Relaxed point defects in Ag2CdSnSe3S (Cm)

Each is one defect in a periodic cell, named by the atoms that it adds and removes. Nearby atoms may have rearranged, and its site needn't be the most stable one. Unless it was free, the lattice is the bulk crystal's, which may come from another functional.

One interstitial Ag atom (Ag13Cd6S6Se18Sn6, charge -1), relaxed in r2SCAN+rVV10:
49
Lattice="4.1094 8.3996 -6.1159 4.1803 8.3996 6.1154 8.2898 -8.3996 -0.0004" pbc="T T T"
S 12.061 0.031 -4.7
S 8.185 4.076 -4.467
Cd 5.733 8.252 -3.169
Sn 10.221 0.052 -3.122
Cd 10.339 4.357 -3.103
Sn 6.235 12.528 -3.07
Sn 6.252 4.113 -2.995
Cd 6.19 -0.031 -2.924
Ag 8.435 8.548 -2.081
Se 10.481 6.663 -1.915
Se 10.461 -2.05 -1.706
Se 10.418 2.12 -1.65
Se 10.414 10.477 -1.697
Se 2.145 2.12 -1.621
Se 14.524 6.115 -1.466
Se 6.175 6.178 -1.484
Se 6.183 10.464 -1.55
Se 6.19 -2.229 -1.437
Se 6.268 2.123 -1.376
Ag 8.335 -6.388 -0.069
Ag 8.4 -2.124 -0.054
Ag 12.253 6.185 -0.088
Ag 8.493 6.489 -0.146
Ag 12.335 10.551 0.037
Ag 8.469 2.021 0.147
Ag 12.405 2.26 0.085
Ag 4.07 6.218 0.124
Ag 8.381 10.316 0.064
Ag 8.348 14.755 0.094
Ag 4.09 -2.335 0.171
Ag 4.124 2.142 0.175
S 9.019 -0.128 1.284
Se 3.73 -0.092 1.425
Se 8.389 4.314 1.426
Se 8.413 -4.257 1.472
S 12.307 4.269 1.547
Se 12.372 8.346 1.473
Se 4.415 8.445 1.474
Se 8.472 12.533 1.468
S 4.058 4.207 1.572
S 8.367 8.34 1.622
Sn 6.631 0.35 2.157
Cd 14.493 4.204 2.867
Sn 10.373 4.198 3.037
Cd 6.194 4.26 3.003
Sn 6.395 8.433 3.036
Cd 10.635 -0.1 3.156
Se 6.273 6.397 4.542
Se 10.356 2.152 4.561

One interstitial Ag atom (Ag13Cd6S6Se18Sn6, atomic moments summing to 0.7 μB), loosely relaxed in r2SCAN+rVV10:
49
Lattice="4.1094 8.3996 -6.1159 4.1803 8.3996 6.1154 8.2898 -8.3996 -0.0004" pbc="T T T"
S 8.123 4.221 -4.627
S 12.361 0.031 -4.527
Cd 10.246 4.122 -3.245
Sn 10.377 -0.008 -3.118
Sn 6.208 4.213 -3.121
Ag 12.474 6.133 -3.082
Cd 6.212 8.431 -3.138
Se 6.23 -2.105 -1.602
Se 10.322 -2.02 -1.554
Se 10.389 2.05 -1.608
Se 2.04 2.074 -1.622
Se 6.232 2.148 -1.64
Se 6.213 6.263 -1.623
Se 10.148 6.399 -1.635
Se 10.38 10.511 -1.596
Se 14.694 6.368 -1.518
Se 6.218 10.479 -1.528
Ag 8.192 -6.637 -0.167
Ag 12.397 6.161 -0.199
Ag 8.298 1.924 -0.072
Ag 4.135 2.237 -0.076
Ag 4.15 -2.213 -0.02
Ag 12.434 2.335 0.032
Ag 4.13 6.201 -0.003
Ag 8.305 10.351 -0.021
Ag 8.25 -2.029 0.111
Ag 12.39 10.568 0.098
Ag 8.096 6.391 0.173
Ag 8.484 14.834 0.153
Se 8.333 -4.386 1.323
Se 4.209 0.032 1.355
Se 8.478 4.137 1.384
S 4.259 4.192 1.426
Se 12.571 8.325 1.389
Se 4.269 8.452 1.366
Se 8.374 12.565 1.43
S 12.399 4.304 1.52
S 8.198 0.05 1.583
S 8.25 8.425 1.559
Cd 6.301 4.231 2.898
Cd 10.411 8.406 2.92
Sn 6.158 0.107 2.98
Cd 10.469 0.087 2.971
Sn 2.275 4.14 2.963
Sn 10.455 4.264 2.985
Cd 14.505 4.255 2.966
Sn 6.265 8.43 2.97
Se 10.291 2.222 4.492
Se 6.269 6.371 4.475
